Relaxed point defects in MgZnTe2 (P3m1)

Each is one defect in a periodic cell, named by the atoms that it adds and removes. Nearby atoms may have rearranged, and its site needn't be the most stable one. Unless it was free, the lattice is the bulk crystal's, which may come from another functional.

Zn in place of one Te atom (Mg12Te23Zn13, charge +2), relaxed in r2SCAN:
48
Lattice="8.8672 0 -7.3297 -4.4336 7.6792 -7.3297 4.4336 7.6792 7.3297" pbc="T T T"
Mg 4.455 7.662 -14.556
Te 6.704 3.746 -10.081
Te -0.061 7.724 -10.096
Zn 3.493 8.28 -10.124
Te 6.721 11.543 -10.091
Mg 6.655 3.821 -7.281
Mg -0.012 7.663 -7.289
Mg 6.676 11.528 -7.29
Mg 4.407 7.705 -7.021
Te 6.677 6.407 -6.356
Te 4.436 2.552 -6.314
Te 2.191 6.344 -6.321
Te -2.202 6.35 -6.256
Te -0.009 10.219 -6.322
Te 8.873 10.239 -6.307
Te 4.411 10.306 -6.333
Te 6.635 14.097 -6.264
Te 8.878 2.546 -6.241
Zn -1.551 6.025 -3.793
Zn 4.41 2.604 -3.695
Zn 8.871 3.074 -3.706
Zn 2.288 6.374 -3.652
Zn 6.66 6.524 -3.695
Zn 4.396 10.227 -3.67
Zn 8.907 10.227 -3.689
Zn 0.041 10.256 -3.702
Zn 6.18 13.806 -3.74
Zn 2.165 14.047 -3.641
Te 2.223 3.839 -2.785
Te 6.587 3.944 -2.798
Te 0.113 7.715 -2.776
Te 4.44 7.705 -2.813
Te 8.888 7.695 -2.801
Te 2.224 11.514 -2.791
Te 6.655 11.45 -2.789
Mg 2.221 3.848 0.021
Mg 6.601 3.888 0.021
Mg 0.058 7.68 0.036
Mg 4.423 7.668 0.009
Mg 8.837 7.679 0
Mg 2.239 11.473 0.01
Mg 6.629 11.456 0.019
Te 2.235 6.382 1.076
Te 6.639 6.419 1.055
Te 4.431 10.204 1.066
Zn 2.249 6.438 3.719
Zn 4.503 10.161 3.706
Te 4.467 7.652 4.623

Zn in place of one Te atom (Mg12Te23Zn13, charge +4), relaxed in r2SCAN:
48
Lattice="8.8672 0 -7.3297 -4.4336 7.6792 -7.3297 4.4336 7.6792 7.3297" pbc="T T T"
Zn 4.488 10.205 -10.311
Te 6.672 3.817 -10.214
Te 0.006 7.587 -10.189
Te 4.482 7.614 -10.16
Te 6.75 11.463 -10.113
Mg 6.204 3.921 -7.555
Mg 0.064 7.49 -7.409
Mg 4.377 7.749 -7.368
Mg 2.143 11.365 -7.327
Mg 6.694 11.455 -7.271
Te 2.321 6.271 -6.393
Te 4.424 2.345 -6.34
Te -2.191 6.329 -6.344
Te 6.625 6.309 -6.258
Te -0.051 10.029 -6.315
Te 8.874 10.07 -6.328
Te 4.432 10.243 -6.32
Te 6.665 14.019 -6.261
Zn 8.813 6.552 -4.947
Zn 2.276 6.338 -3.781
Zn 4.414 2.418 -3.7
Zn 0.02 2.564 -3.677
Zn -2.177 6.372 -3.725
Zn 0.105 10.18 -3.685
Zn 4.46 10.253 -3.676
Zn 8.862 10.306 -3.711
Zn 2.261 13.972 -3.697
Zn 6.663 14.023 -3.607
Zn 6.5 6.352 -3.34
Te 0.051 7.599 -2.99
Te 2.253 3.797 -2.918
Te 6.621 3.759 -2.838
Te 4.36 7.692 -2.79
Te 2.238 11.463 -2.815
Te 6.671 11.471 -2.82
Te 8.903 7.717 -2.687
Mg -0.068 7.662 -0.306
Mg 2.625 3.894 -0.248
Mg 0.006 14.842 -0.203
Mg 4.402 7.753 0
Mg 2.184 11.436 -0.019
Mg 6.655 11.376 -0.026
Mg 8.76 7.403 0.185
Te 6.45 6.239 1
Te 2.124 6.273 1.04
Te 4.403 10.235 1.044
Zn 2.375 6.332 3.876
Te 4.509 7.689 4.463

Zn in place of one Te atom (Mg12Te23Zn13, charge -2), relaxed in r2SCAN:
48
Lattice="8.8672 0 -7.3297 -4.4336 7.6792 -7.3297 4.4336 7.6792 7.3297" pbc="T T T"
Mg 4.393 7.696 -14.575
Zn 6.555 6.433 -11.03
Zn 4.652 7.67 -10.433
Zn 4.52 10.065 -10.394
Te 6.702 3.808 -10.126
Zn 2.536 6.464 -10.147
Te -0.015 7.707 -10.117
Te 6.759 11.634 -10.045
Mg 4.066 7.768 -7.844
Mg 8.782 7.661 -7.385
Mg 6.713 3.835 -7.299
Mg -0.054 7.679 -7.34
Mg 6.685 11.651 -7.225
Te 6.428 6.494 -6.525
Te -2.214 6.323 -6.419
Te 4.401 10.217 -6.44
Te 4.439 2.551 -6.322
Te 2.169 6.367 -6.332
Te 8.864 10.202 -6.284
Te -0.012 10.25 -6.307
Te 8.853 2.547 -6.122
Te 6.705 14.123 -6.016
Zn 6.611 6.444 -3.826
Zn 4.429 10.212 -3.77
Zn 2.229 6.409 -3.662
Zn 0.01 2.535 -3.618
Zn 4.462 2.572 -3.643
Zn 8.922 10.21 -3.6
Zn 0.016 10.254 -3.629
Te 0.042 7.672 -2.853
Te 4.436 7.683 -2.855
Te 2.262 11.522 -2.859
Te 2.221 3.842 -2.8
Te 6.629 3.944 -2.842
Te 8.865 7.63 -2.814
Te 6.628 11.388 -2.802
Mg 2.209 11.46 -0.052
Mg 2.129 3.771 0.031
Mg 6.608 3.905 -0.039
Mg 4.408 7.649 -0.04
Mg 6.626 11.457 -0.016
Mg 8.98 7.625 0.058
Te 2.164 6.382 0.984
Te 6.65 6.444 1.035
Te 4.41 10.189 1.032
Zn 2.243 6.429 3.655
Zn 6.66 6.446 3.721
Te 4.427 7.685 4.566

Zn in place of one Te atom (Mg12Te23Zn13, charge -4), loosely relaxed in r2SCAN:
48
Lattice="8.8672 0 -7.3297 -4.4336 7.6792 -7.3297 4.4336 7.6792 7.3297" pbc="T T T"
Zn 2.641 6.718 -11.114
Zn 4.673 9.436 -11.105
Zn 6.112 7.05 -10.923
Te 6.625 3.985 -10.224
Te -0.017 7.715 -10.21
Te 6.636 11.488 -10.215
Zn 4.193 7.646 -9.62
Mg 6.61 3.886 -7.449
Mg -0.001 7.664 -7.418
Mg 2.239 11.433 -7.369
Mg 6.581 11.433 -7.437
Mg 2.221 3.889 -7.335
Mg 8.79 7.672 -7.317
Mg 4.433 7.658 -7.179
Te 8.801 2.555 -6.456
Te 6.613 14.005 -6.48
Te -2.233 6.457 -6.377
Te 4.425 2.572 -6.299
Te 0.003 10.218 -6.283
Te 8.832 10.243 -6.3
Te 6.662 6.346 -6.155
Te 2.14 6.394 -6.165
Te 4.427 10.247 -6.16
Zn -0.076 2.642 -3.59
Zn 4.49 2.617 -3.583
Zn 11.109 6.352 -3.606
Zn 0.038 10.258 -3.564
Zn 8.886 10.293 -3.59
Zn 6.673 6.284 -3.486
Zn 2.18 6.458 -3.519
Zn 4.524 10.278 -3.515
Te 6.765 3.742 -2.799
Te 2.236 3.867 -2.785
Te -0.006 7.713 -2.754
Te 8.897 7.7 -2.804
Te 2.247 11.576 -2.779
Te 6.687 11.575 -2.783
Te 4.452 7.68 -2.745
Mg 2.195 3.797 0.007
Mg 4.399 7.68 0.037
Mg 8.851 7.683 -0.009
Mg 2.18 11.582 0.023
Te 2.172 6.383 1.024
Te 6.627 6.357 0.993
Te 4.415 10.263 1.015
Zn 6.659 6.478 3.69
Te 4.411 7.718 4.442
Mg 4.405 7.66 7.235

Zn in place of one Te atom (Mg12Te23Zn13, charge +1, atomic moments summing to 0.5 μB), relaxed in r2SCAN:
48
Lattice="8.8672 0 -7.3297 -4.4336 7.6792 -7.3297 4.4336 7.6792 7.3297" pbc="T T T"
Mg 4.382 7.705 -14.575
Zn 3.747 8.092 -10.315
Te 6.677 3.755 -10.072
Te -0.056 7.697 -10.109
Te 6.713 11.582 -10.086
Mg -0.037 7.686 -7.321
Mg 6.678 11.561 -7.288
Mg 6.676 3.812 -7.25
Mg 4.373 7.718 -7.136
Te 6.634 6.422 -6.374
Te 4.401 10.307 -6.354
Te 4.433 2.553 -6.3
Te -2.241 6.383 -6.267
Te 2.174 6.354 -6.338
Te -0.009 10.236 -6.312
Te 8.868 10.237 -6.297
Te 8.881 2.557 -6.185
Te 6.629 14.092 -6.212
Zn -1.583 6.034 -3.803
Zn 4.426 2.575 -3.653
Zn 2.281 6.378 -3.663
Zn 6.636 6.48 -3.695
Zn 4.396 10.25 -3.685
Zn 8.859 10.221 -3.661
Zn 0.009 10.297 -3.685
Zn 11.092 6.437 -3.637
Zn 8.893 2.749 -3.5
Zn 6.541 13.966 -3.539
Te 2.214 3.839 -2.789
Te 6.59 3.947 -2.812
Te 0.096 7.725 -2.791
Te 4.431 7.715 -2.832
Te 8.867 7.68 -2.797
Te 6.626 11.446 -2.791
Te 2.217 11.535 -2.804
Mg 2.194 3.828 0.027
Mg 6.59 3.904 -0.015
Mg 0.031 7.68 0.026
Mg 4.416 7.679 -0.009
Mg 8.861 7.668 0.023
Mg 2.218 11.498 0.002
Mg 6.635 11.452 0.004
Te 2.222 6.385 1.046
Te 6.628 6.432 1.049
Te 4.414 10.22 1.056
Zn 6.616 6.409 3.692
Zn 4.479 10.179 3.705
Te 4.435 7.667 4.602

Zn in place of one Te atom (Mg12Te23Zn13, charge +3, atomic moments summing to 0.5 μB), loosely relaxed in r2SCAN:
48
Lattice="8.8672 0 -7.3297 -4.4336 7.6792 -7.3297 4.4336 7.6792 7.3297" pbc="T T T"
Zn 2.234 6.375 -10.948
Zn 4.452 10.327 -10.46
Te 6.637 3.828 -10.227
Te 0.006 7.617 -10.175
Te 4.467 7.71 -10.186
Te 6.765 11.517 -10.069
Mg 6.171 4.003 -7.565
Mg 0.061 7.569 -7.398
Mg 4.429 7.665 -7.363
Mg 2.185 11.396 -7.241
Mg 6.63 11.522 -7.231
Te 2.279 6.302 -6.376
Te 8.871 10.215 -6.363
Te 4.419 2.402 -6.339
Te 6.702 6.33 -6.265
Te -2.172 6.386 -6.316
Te -0.043 10.087 -6.273
Te 4.443 10.177 -6.295
Te 6.61 14.104 -6.275
Zn 8.844 5.05 -4.754
Zn 2.245 6.386 -3.751
Zn 4.4 2.443 -3.704
Zn 0 2.579 -3.677
Zn -2.186 6.415 -3.681
Zn 8.844 10.239 -3.743
Zn 2.262 14.016 -3.719
Zn 0.101 10.173 -3.63
Zn 4.458 10.249 -3.649
Zn 6.544 6.419 -3.535
Te 2.235 3.819 -2.914
Te 0.037 7.625 -2.86
Te 8.873 7.623 -2.873
Te 6.548 3.816 -2.762
Te 4.378 7.686 -2.792
Te 2.244 11.505 -2.812
Te 6.68 11.493 -2.821
Mg 2.692 3.997 -0.255
Mg 0 14.807 -0.21
Mg 8.791 7.535 -0.063
Mg -0.024 7.704 -0.104
Mg 4.399 7.657 0.01
Mg 6.629 11.405 -0.016
Mg 2.237 11.495 -0.009
Te 6.572 6.303 0.981
Te 4.404 10.18 1.031
Te 2.102 6.304 1.053
Zn 2.316 6.407 3.763
Te 4.494 7.695 4.457

Zn in place of one Te atom (Mg12Te23Zn13, charge -1, atomic moments summing to 0.5 μB), relaxed in r2SCAN:
48
Lattice="8.8672 0 -7.3297 -4.4336 7.6792 -7.3297 4.4336 7.6792 7.3297" pbc="T T T"
Zn 2.318 6.368 -10.983
Zn 6.535 6.316 -10.938
Zn 4.465 7.521 -10.455
Te 6.699 3.753 -10.061
Te 0.035 7.667 -10.139
Zn 4.374 9.99 -10.051
Te 6.695 11.539 -10.072
Mg 4.438 8.008 -7.688
Mg 2.245 3.888 -7.347
Mg 0.011 7.651 -7.335
Mg 6.721 11.564 -7.293
Mg 6.743 3.766 -7.211
Te 6.538 6.462 -6.473
Te 2.351 6.499 -6.441
Te 4.421 2.565 -6.285
Te -2.194 6.36 -6.33
Te -0.023 10.224 -6.315
Te 8.894 10.196 -6.283
Te 4.421 10.376 -6.299
Te 6.64 14.12 -6.337
Te 8.86 2.468 -5.972
Zn 6.603 6.448 -3.781
Zn 0.021 2.549 -3.658
Zn 2.239 6.438 -3.741
Zn 4.408 2.56 -3.609
Zn -0.011 10.211 -3.647
Zn 8.916 10.201 -3.614
Zn 4.43 10.258 -3.646
Zn 2.231 14.108 -3.616
Te 0.006 7.64 -2.859
Te 2.195 3.87 -2.787
Te 6.578 3.935 -2.79
Te 8.846 7.634 -2.837
Te 4.426 7.711 -2.834
Te 2.213 11.526 -2.82
Te 6.668 11.47 -2.82
Mg 0.027 0.054 0.041
Mg 6.575 3.915 -0.001
Mg -0.003 7.647 -0.044
Mg 4.394 7.688 -0.016
Mg 8.84 7.689 -0.015
Mg 2.212 11.505 -0.017
Mg 2.094 3.737 0.081
Te 2.196 6.353 1.016
Te 6.615 6.453 1.047
Te 4.454 10.259 1.005
Zn 2.232 6.385 3.688
Te 4.443 7.681 4.543

Zn in place of one Te atom (Mg12Te23Zn13, charge -3, atomic moments summing to 0.4 μB), relaxed in r2SCAN:
48
Lattice="8.8672 0 -7.3297 -4.4336 7.6792 -7.3297 4.4336 7.6792 7.3297" pbc="T T T"
Mg 4.375 7.677 -14.553
Zn 6.517 6.502 -10.889
Zn 4.441 10.02 -10.596
Zn 4.59 7.695 -10.357
Zn 2.521 6.564 -10.302
Te 6.689 3.81 -10.162
Te -0.057 7.709 -10.124
Te 6.704 11.593 -10.116
Mg 4.293 7.668 -7.787
Mg 6.686 3.844 -7.357
Mg 8.79 7.661 -7.361
Mg -0.038 7.662 -7.342
Mg 2.208 11.509 -7.327
Mg 6.614 11.601 -7.317
Te -2.212 6.359 -6.367
Te 6.524 6.436 -6.38
Te 4.419 10.164 -6.369
Te 4.438 2.544 -6.319
Te 8.837 2.583 -6.256
Te 2.212 6.394 -6.326
Te -0.025 10.24 -6.295
Te 8.838 10.226 -6.322
Te 6.633 14.064 -6.155
Zn 2.248 6.426 -3.673
Zn 6.655 6.406 -3.724
Zn 4.467 10.22 -3.715
Zn 0.003 2.535 -3.621
Zn 4.459 2.573 -3.635
Zn 8.888 10.248 -3.64
Zn 0.013 10.254 -3.611
Te 2.226 3.854 -2.82
Te 6.62 3.913 -2.793
Te 0.077 7.682 -2.82
Te 4.456 7.673 -2.819
Te 8.884 7.669 -2.819
Te 6.636 11.435 -2.785
Te 2.26 11.528 -2.838
Mg 2.145 3.799 0
Mg 8.941 7.622 0.017
Mg 4.416 7.656 -0.02
Mg 2.195 11.515 -0.031
Mg 6.64 11.493 -0.003
Te 2.178 6.397 1.005
Te 6.642 6.402 1.027
Te 4.408 10.211 1.023
Zn 2.253 6.413 3.687
Zn 6.638 6.443 3.717
Te 4.424 7.689 4.574
